Relaxed structures: amorphous Sn53In20W18Al9 oxide

A learned potential made each cell by melting and quenching, and DFT then relaxed it at 0 K.

A cell of the glass, with its volume free (Al3In7O69Sn18W6), relaxed in r2SCAN+rVV10:
103
Lattice="10.9735 0 0 0 10.9735 0 0 0 10.9735" pbc="T T T"
In 5.738 3.903 0.033
O 4.736 1.476 0.05
O 10.918 3.234 0.106
In 5.264 10.483 0.162
O 2.373 0.335 0.487
O 7.169 9.704 0.459
Sn 1.06 9.785 0.685
W 3.12 1.955 0.787
O 7.282 2.704 0.775
Sn 8.126 6.178 0.822
O 4.21 6.237 1.044
Sn 2.305 6.952 1.109
O 0.321 7.904 1.081
O 6.339 7.431 1.221
O 4.241 3.465 1.535
O 2.573 8.885 1.704
O 10.818 10.828 1.807
O 9.267 4.827 1.874
O 6.656 5.048 1.94
Sn 0.132 3.843 2.031
O 1.724 2.538 2.097
O 1.081 5.685 2.078
O 8.775 7.599 2.143
O 9.463 2.19 2.212
O 5.45 9.929 2.305
Sn 7.228 8.951 2.378
Sn 7.834 3.432 2.537
O 3.677 1.234 2.685
W 5.297 6.361 2.738
O 8.231 10.591 2.746
In 10.659 7.197 3.097
W 9.789 0.545 3.2
O 3.834 7.315 3.349
In 3.778 9.707 3.377
Sn 4.527 2.937 3.508
Al 1.995 1.471 3.573
O 6.436 7.419 3.657
O 6.412 2.444 3.754
O 4.962 4.929 3.815
O 2.068 10.701 3.949
O 0.275 1.331 3.995
O 0.11 3.929 4.023
O 8.305 4.113 4.301
O 10.098 9.89 4.296
O 8.726 1.27 4.675
O 2.887 2.635 4.686
O 2.507 5.458 4.683
O 1.116 7.915 4.672
O 9.819 6.431 4.865
Al 9.867 4.623 5.13
O 4.654 0.31 5.225
Sn 0.867 9.922 5.329
O 3.554 9.01 5.357
Sn 3.239 7.073 5.473
Sn 7.567 2.718 5.588
Sn 1.961 4.002 5.889
O 7.688 8.859 5.857
In 8.732 10.603 6.144
O 5.098 6.673 6.303
O 0.273 4.918 6.369
Sn 0.139 6.959 6.384
O 10.749 0.387 6.466
O 5.894 3.309 6.578
O 8.878 3.978 6.57
W 4.065 10.583 6.723
O 7.38 1.178 6.878
O 0.033 8.891 6.916
O 2.203 10.496 7.007
Sn 6.597 7.87 7.102
O 3.291 4.77 7.245
O 2.062 7.061 7.212
O 1.55 2.643 7.388
O 5.128 9.31 7.385
Sn 5.253 4.947 7.575
O 7.102 5.887 7.658
O 4.47 0.938 7.893
O 9.962 6.589 8.009
O 9.085 10.192 8.241
Sn 0.314 10.542 8.203
Sn 6.217 1.911 8.359
Sn 8.777 4.899 8.379
Al 2.616 6.018 8.589
O 10.147 3.314 8.723
O 1.404 4.754 8.968
O 4.369 6.241 8.987
W 0.917 3.012 9.065
O 7.696 3.21 9.145
O 5.092 3.485 9.087
O 6.883 8.328 9.07
O 0.694 1.135 9.359
O 6.693 0.245 9.48
O 0.711 9.332 9.742
In 10.784 7.254 9.881
W 8.244 9.994 9.894
O 1.921 6.854 10.113
O 9.348 5.666 10.276
Sn 5.467 7.354 10.264
O 2.442 2.891 10.4
O 6.675 5.694 10.373
O 9.159 8.529 10.417
O 4.265 8.877 10.435
O 9.226 0.353 10.597
In 9.057 2.429 10.617

A cell of the glass, with its volume free (Al3In7O69Sn18W6), relaxed in r2SCAN+rVV10:
103
Lattice="11.0086 0 0 0 11.0086 0 0 0 11.0086" pbc="T T T"
O 0.702 6.243 0.231
O 2.927 10.946 0.159
In 5.397 1.95 0.438
O 7.972 5.506 0.365
Sn 8.424 3.32 0.494
Sn 6.038 6.314 0.481
Sn 2.182 1.876 0.653
O 8.066 10.346 0.696
O 3.972 6.194 0.836
O 1.673 3.883 1.047
O 4.934 9.416 1.038
Sn 9.974 0.109 1.174
O 7.278 7.902 1.255
O 1.162 8.782 1.452
O 9.991 4.003 1.556
W 6.667 9.729 1.639
W 0.489 5.11 1.656
Sn 2.915 9.718 1.709
O 0.615 1.208 1.781
O 6.877 3.031 1.76
O 3.842 2.179 1.863
O 6.144 0.514 2.099
O 10.022 6.503 2.225
O 8.988 1.41 2.384
O 6.082 6.074 2.525
In 3.808 6.428 2.847
Sn 8.076 6.619 2.771
O 1.53 6.158 2.853
O 9.908 9.832 2.866
O 3.58 8.425 3.084
In 0.092 8.019 3.156
O 6.972 9.353 3.327
O 2.595 10.886 3.258
Sn 7.25 1.715 3.412
Al 4.201 2.892 3.389
O 0.478 3.979 3.426
In 10.546 2.147 3.577
O 3.665 4.56 3.607
O 8.284 5.026 3.91
O 5.618 2.475 4.344
O 8.964 7.752 4.271
O 8.652 2.681 4.629
Sn 8.716 9.836 4.565
O 3.11 2.405 4.72
Sn 1.962 4.097 4.678
Sn 3.007 9.646 4.724
O 1.296 8.48 4.758
O 7.515 0.347 4.854
O 10.869 0.49 4.934
O 4.412 0.081 5.453
O 0.705 2.703 5.597
W 8.183 4.254 5.598
O 4.242 8.353 5.605
O 7.371 8.896 5.968
O 2.294 5.267 6.128
Sn 4.535 1.946 6.164
O 7.417 5.976 6.164
O 9.797 9.338 6.24
W 0.898 1.041 6.361
O 10.675 6.811 6.416
In 5.75 9.89 6.415
O 1.797 10.346 6.383
O 6.771 3.544 6.547
O 9.628 4.393 6.539
Sn 8.685 7.465 6.458
Sn 0.602 8.638 6.692
O 2.576 1.614 7.214
Al 3.78 7.817 7.194
O 6.117 0.902 7.446
Sn 0.977 5.617 7.539
O 2.064 7.503 7.479
O 4.349 3.371 7.564
O 10.855 0.929 7.768
O 4.508 6.415 7.862
O 0.701 3.628 7.991
In 5.87 4.855 7.957
O 4.415 9.319 7.954
O 8.578 2.039 8.222
O 8.575 7.758 8.475
Sn 2.619 3.082 8.718
O 7.708 5.487 8.716
O 0.038 8.822 8.658
W 7.248 0.994 8.884
O 10.632 6.093 8.909
O 8.192 10.457 8.922
Sn 10.389 2.522 9.116
O 2.374 5.109 9.097
Al 9.386 9.167 9.382
W 9.027 6.117 9.699
Sn 3.748 6.374 9.832
O 1.179 2.066 9.912
In 4.439 9.634 9.95
O 9.532 4.165 9.977
O 5.333 4.971 10.044
O 5.86 0.274 10.093
O 6.969 2.496 10.104
O 5.409 7.671 10.11
O 2.685 8.164 10.158
O 3.668 2.463 10.303
O 9.509 7.731 10.632
Sn 0.691 8.232 10.563
O 10.535 10.021 10.642
O 9.462 1.652 10.772

A cell of the glass, with its volume free (Al3In7O69Sn18W6), relaxed in r2SCAN+rVV10:
103
Lattice="10.8908 0 0 0 10.8908 0 0 0 10.8908" pbc="T T T"
O 2.005 0.914 0.109
Sn 3.131 2.572 0.11
O 4.667 3.925 0.072
O 0.161 5.42 0.196
Al 6.461 4.428 0.437
W 1.783 8.157 0.748
O 5.05 8.502 0.662
O 5.608 6.059 0.761
O 8.12 5.258 0.86
Sn 0.28 1.464 1.047
W 7.529 1.61 0.975
O 2.798 9.524 1.067
O 0.142 8.852 1.214
In 4.661 10.529 1.449
O 4.249 1.743 1.53
O 8.524 9.613 1.469
O 9.17 1.895 1.594
O 1.535 2.926 1.658
O 6.576 3.295 1.922
W 5.827 7.457 2.032
O 6.535 0.621 2.085
O 7.548 7.267 2.24
O 1.893 7.259 2.343
W 8.863 5.568 2.605
O 9.829 4.156 2.738
O 10.09 6.898 2.836
Sn 9.945 9.538 2.777
O 0.057 0.487 2.864
O 5.753 9.197 2.937
O 3.535 4.334 2.996
Sn 4.942 2.853 3.063
O 3.524 10.627 3.247
Al 1.894 3.408 3.319
O 5.047 6.589 3.372
O 8.579 10.695 3.825
O 1.256 4.939 3.961
O 3.012 2.165 4.068
Sn 0.915 6.921 4.052
O 8.034 5.642 4.217
O 5.538 1.329 4.337
O 0.163 8.826 4.323
Sn 6.599 10.306 4.37
Sn 9.806 1.369 4.452
O 0.477 2.663 4.633
O 8.397 2.701 4.702
Sn 3.98 5.447 4.701
W 3.39 0.496 4.833
O 5.439 3.899 4.795
O 2.716 7.034 4.947
O 7.517 8.75 5.41
O 1.829 10.75 5.351
O 4.661 10.052 5.526
O 10.628 6.066 5.711
Sn 6.739 2.593 5.756
In 8.627 6.91 5.834
Sn 0.673 4.282 5.852
O 10.078 0.108 6.018
O 7.169 0.491 6.037
O 2.75 4.318 5.985
Al 0.427 9.678 5.958
O 4.943 6.612 6.122
In 3.623 8.337 6.411
O 3.851 1.531 6.529
O 9.872 8.519 6.735
O 7.295 4.377 6.823
O 1.572 8.598 6.797
Sn 8.304 9.923 6.916
Sn 3.064 3.109 7.61
O 0.965 3.291 7.612
Sn 5.974 5.783 7.601
O 6.225 2.318 7.743
O 7.653 6.908 7.669
O 9.072 2.134 7.822
O 1.169 0.311 7.988
In 5.192 0.528 7.953
O 6.585 9.838 8.075
O 4.307 4.644 8.192
O 3.969 9.502 8.157
In 0.359 7.859 8.296
O 0.889 5.834 8.416
Sn 7.79 3.396 8.6
O 9.287 10.31 8.59
Sn 10.474 1.116 8.731
O 4.93 7.033 8.949
O 9.403 4.679 9.04
O 3.577 1.842 9.083
In 2.553 10.562 9.38
O 6.725 5.032 9.455
W 0.345 4.556 9.619
Sn 5.552 8.885 9.55
In 8.295 6.466 9.786
O 1.498 8.775 9.806
O 2.288 4.104 9.884
O 9.872 7.781 9.851
Sn 3.997 5.552 10.038
O 10.887 2.688 10.118
O 7.348 8.306 10.232
O 4.814 10.7 10.189
O 7.686 0.452 10.531
O 7.24 2.93 10.514
Sn 8.996 9.54 10.46
O 10.409 0.177 10.608
O 2.714 6.738 10.841

A cell of the glass, with its volume free (Al3In7O69Sn18W6), relaxed in r2SCAN+rVV10:
103
Lattice="10.9603 0 0 0 10.9603 0 0 0 10.9603" pbc="T T T"
O 1.166 1.906 0.264
W 0.452 6.241 0.566
Sn 3.149 2.345 0.676
O 7.226 5.114 0.7
Sn 2.714 8.702 0.748
O 6.972 10.843 0.669
Al 6.276 1.628 0.805
O 4.882 8.656 0.887
In 0.501 10.884 1.098
O 9.551 0.65 1.223
O 4.673 1.152 1.305
O 1.381 4.871 1.313
O 0.816 7.757 1.42
Sn 5.47 5.564 1.475
O 2.571 10.643 1.588
O 9.58 3.509 1.735
W 6.574 9.213 1.718
O 10.025 5.908 1.792
O 4.475 3.781 1.996
O 3.747 6.258 2.177
O 6.826 2.322 2.379
O 6.431 7.368 2.373
Sn 8.763 1.877 2.531
O 8.226 9.157 2.475
O 2.542 2.211 2.628
O 5.59 10.09 2.883
Sn 3.805 0.495 2.968
O 2.752 8.575 2.972
O 0.018 10.039 2.98
In 2.486 4.4 3.089
W 9.693 4.698 3.241
O 6.266 5.097 3.41
Al 3.516 7.158 3.654
Sn 5.576 3.3 3.794
O 0.346 4.548 3.903
O 8.497 0.5 3.97
O 8.96 3.133 4.131
O 8.696 5.914 4.132
Sn 9.262 9.579 4.194
O 5.084 1.429 4.316
Sn 6.795 6.854 4.345
Sn 1.475 9.509 4.291
O 2.269 6.149 4.405
O 3.875 3.984 4.726
O 3.101 10.752 4.661
O 4.836 7.276 4.78
O 10.748 8.489 5.059
O 7.861 8.353 5.154
O 0.422 0.086 5.318
In 8.142 1.567 5.742
O 1.742 2.196 5.652
O 6.801 3.346 5.668
O 5.657 9.586 5.731
O 2.269 8.434 5.82
Sn 4.737 0.387 6.062
O 6.559 6.015 6.263
Sn 1.619 6.578 6.251
O 8.992 10.344 6.273
Sn 2.959 3.578 6.436
W 0.555 1.26 6.678
O 9.921 2.036 6.721
O 9.059 4.659 6.7
In 4.251 8.312 6.668
O 6.641 0.663 6.819
O 1.405 4.712 6.852
W 7.322 4.608 7.015
Sn 7.272 9.546 7.038
O 4.157 2.063 7.066
In 10.461 9.04 7.152
O 0.101 7.072 7.434
O 3.702 10.294 7.396
O 3.066 6.848 7.731
O 0.737 10.654 7.811
O 4.055 4.438 7.96
O 5.936 8.297 8.033
O 1.342 2.239 8.201
O 8.718 8.402 8.217
O 6.659 3.275 8.299
In 10.013 5.637 8.463
O 7.679 5.491 8.727
Sn 4.654 2.74 8.929
O 7.646 10.721 8.987
In 2.542 10.597 9.058
Sn 3.02 5.615 9.371
O 10.008 1.207 9.526
O 9.518 3.868 9.551
O 0.861 4.999 9.69
O 3.642 1.25 9.845
Sn 0.308 2.921 9.777
O 3.632 8.922 9.784
Sn 5.394 8.028 9.914
Al 8.795 8.178 9.988
Sn 7.54 3.932 10.141
O 3.195 3.774 10.24
W 8.667 0.325 10.321
O 4.851 6.131 10.331
O 9.987 6.866 10.252
O 1.312 9.746 10.536
O 5.693 2.935 10.628
O 2.161 6.907 10.664
O 9.485 9.662 10.653
O 7.199 8.245 10.798
O 7.88 2.025 10.897

A cell of the glass, with its volume free (Al4In6O67Sn17W6), relaxed in r2SCAN+rVV10:
100
Lattice="10.9011 0 0 0 10.9011 0 0 0 10.9011" pbc="T T T"
Sn 3.978 1.395 0.115
O 1.895 7.84 0.109
O 0.019 4.528 0.24
O 10.217 7.098 0.165
O 10.66 10.023 0.173
O 5.712 8.855 0.282
O 6.003 1.166 0.388
O 0.308 1.818 0.374
O 3.272 10.489 0.483
O 2.457 2.87 0.633
Sn 3.967 4.702 0.612
Sn 1.156 6.152 0.825
Sn 7.001 10.347 0.855
O 7.68 3.625 1.12
Al 4.327 9.368 1.266
O 8.12 6.051 1.552
O 8.649 0.704 1.676
O 5.31 4.275 1.885
O 2.778 5.692 1.926
O 8.143 8.97 1.936
Sn 9.45 7.392 2.122
Sn 1.336 1.994 2.214
O 3.44 1.405 2.275
O 3.43 8.337 2.298
Al 6.715 5.195 2.351
O 5.547 10.2 2.36
O 0.016 5.957 2.614
Sn 8.142 2.474 2.652
O 10.268 2.869 2.747
O 5.885 6.759 2.752
O 10.777 8.679 2.875
O 6.148 1.824 3.032
O 0.759 0.303 3.07
In 9.677 10.409 3.118
In 1.866 9.352 3.32
O 1.867 3.55 3.445
Sn 3.986 6.808 3.521
W 4.648 1.058 3.646
In 6.744 8.559 3.563
O 7.467 4.158 3.659
Sn 0.085 4.381 3.844
O 8.472 7.089 4.079
O 3.464 10.466 4.218
O 4.316 5.103 4.433
O 2.294 7.618 4.445
O 8.176 9.927 4.435
O 8.481 1.807 4.584
O 3.95 2.248 4.797
O 5.187 8.044 4.845
O 5.764 10.894 4.779
O 9.589 4.531 5.224
Sn 3.032 4.013 5.372
Sn 7.727 3.551 5.589
O 10.748 6.77 5.613
Sn 7.488 0.403 5.758
O 0.966 3.69 5.765
W 8.943 6.536 5.759
O 0.607 9.458 5.915
Sn 4.601 9.616 5.862
O 6.373 2.195 6.149
O 7.547 5.399 6.302
Sn 1.595 7.61 6.335
O 2.397 5.729 6.359
O 0.551 1.248 6.646
O 8.438 7.874 6.734
O 3.965 0.32 6.913
O 3.108 8.873 6.924
O 9.095 10.781 6.904
O 6.476 9.994 6.991
O 9.079 2.781 7.079
W 10.663 3.605 7.214
W 0.041 10.585 7.234
O 3.689 3.599 7.265
Sn 4.792 1.982 7.668
O 10.172 5.205 7.696
O 4.674 6.604 8.201
In 2.884 5.58 8.317
O 1.357 7.217 8.336
In 8.004 9.345 8.284
Al 3.213 10.302 8.307
O 10.085 9.052 8.42
O 1.452 10.094 8.529
O 6.421 1.752 8.679
O 0.734 3.157 8.689
O 10.399 0.742 8.907
O 3.5 1.08 9.112
O 4.359 9.154 9.084
O 7.035 7.721 9.185
O 7.446 4.635 9.51
W 5.288 7.655 9.538
Sn 0.532 8.54 9.778
Sn 6.812 2.893 10.249
O 2.33 4.926 10.182
O 8.198 10.428 10.15
O 8.713 2.129 10.277
O 4.734 3.259 10.281
Al 1.117 3.362 10.404
W 9.817 0.707 10.539
In 8.936 5.128 10.751
O 4.738 6.469 10.812

A cell of the glass, with its volume free (Al2In6O66Sn18W6), relaxed in r2SCAN+rVV10:
98
Lattice="11.0316 0 0 0 11.0316 0 0 0 11.0316" pbc="T T T"
O 9.219 6.16 0.142
O 2.728 2.164 0.282
O 7.786 3.839 0.267
O 0.972 6.35 0.387
Sn 9.21 8.135 0.366
Sn 7.051 10.444 0.517
W 2.434 7.227 1.038
O 4.12 8.697 1.016
Sn 1.361 0.948 1.264
Sn 4.353 2.118 1.544
O 7.56 8.72 1.523
O 3.753 6.087 1.608
O 5.669 0.313 1.791
O 8.352 0.349 1.818
Sn 8.43 5.041 1.761
O 10.086 8.286 2.136
O 1.865 8.547 2.1
O 3.167 0.581 2.254
O 6.922 6.133 2.273
O 0.552 2.294 2.428
O 10.323 5.01 2.423
O 5.903 2.922 2.471
O 0.551 10.584 2.486
O 3.256 3.503 2.599
Sn 4.326 9.92 2.587
O 8.633 3.208 2.79
O 1.732 6.226 2.814
Sn 7.34 1.686 2.952
Al 10.412 3.357 3.035
In 9.613 10.163 3.017
W 3.2 5.132 3.306
Sn 7.262 7.731 3.45
In 10.863 6.788 3.535
O 5.856 9.213 3.665
Al 1.486 9.594 3.659
O 4.755 5.626 4.023
O 8.872 6.689 4.131
O 9.664 0.942 4.172
O 3.176 9.581 4.174
O 8.288 9.324 4.414
O 6.584 1.056 4.624
O 0.592 8.43 4.655
O 10.711 3.296 4.768
O 2.275 4.828 4.812
O 1.15 10.939 4.994
W 0.097 1.354 5.2
O 6.629 7.099 5.407
Sn 6.778 10.299 5.358
In 5.868 4.997 5.659
O 1.7 2.413 5.806
O 4.672 3.281 5.802
O 10.976 6.095 5.765
O 7.887 4.737 6.139
O 3.678 0.78 6.242
Sn 0.825 4.335 6.184
In 8.729 6.776 6.254
O 5.234 9.476 6.375
In 3.1 9.825 6.406
O 2.814 7.676 6.651
Sn 0.771 7.82 6.699
O 10.438 1.166 6.762
W 3.43 2.456 6.772
O 9.888 8.378 6.977
O 7.689 10.756 7.041
Sn 5.688 7.75 7.207
O 4.986 5.909 7.288
O 10.534 3.574 7.481
O 2.413 4.168 7.452
O 1.254 9.58 7.664
Sn 8.618 4.066 7.831
O 7.538 7.882 7.841
Sn 8.708 9.538 8.164
O 1.014 6.443 8.283
O 4.056 2.47 8.448
In 3.169 6.231 8.385
O 9.285 5.807 8.477
O 3.619 10.226 8.512
O 1.59 1.721 8.586
O 6.694 3.682 8.565
O 10.052 10.893 8.784
Sn 10.686 1.932 8.955
O 4.711 7.899 9.003
O 8.824 2.575 9.141
Sn 0.691 10.066 9.543
Sn 2.432 3.276 9.632
Sn 10.87 5.796 9.791
O 0.392 3.811 9.997
O 3.209 5.001 10.024
O 10.679 8.364 10.03
W 3.922 9.327 9.986
W 6.897 2.806 10.15
O 8.177 9.404 10.173
O 2.681 7.781 10.27
O 7.262 1.066 10.385
O 5.438 10.194 10.404
O 0.132 0.752 10.737
O 2.307 10.246 10.726
O 5.259 2.829 10.852
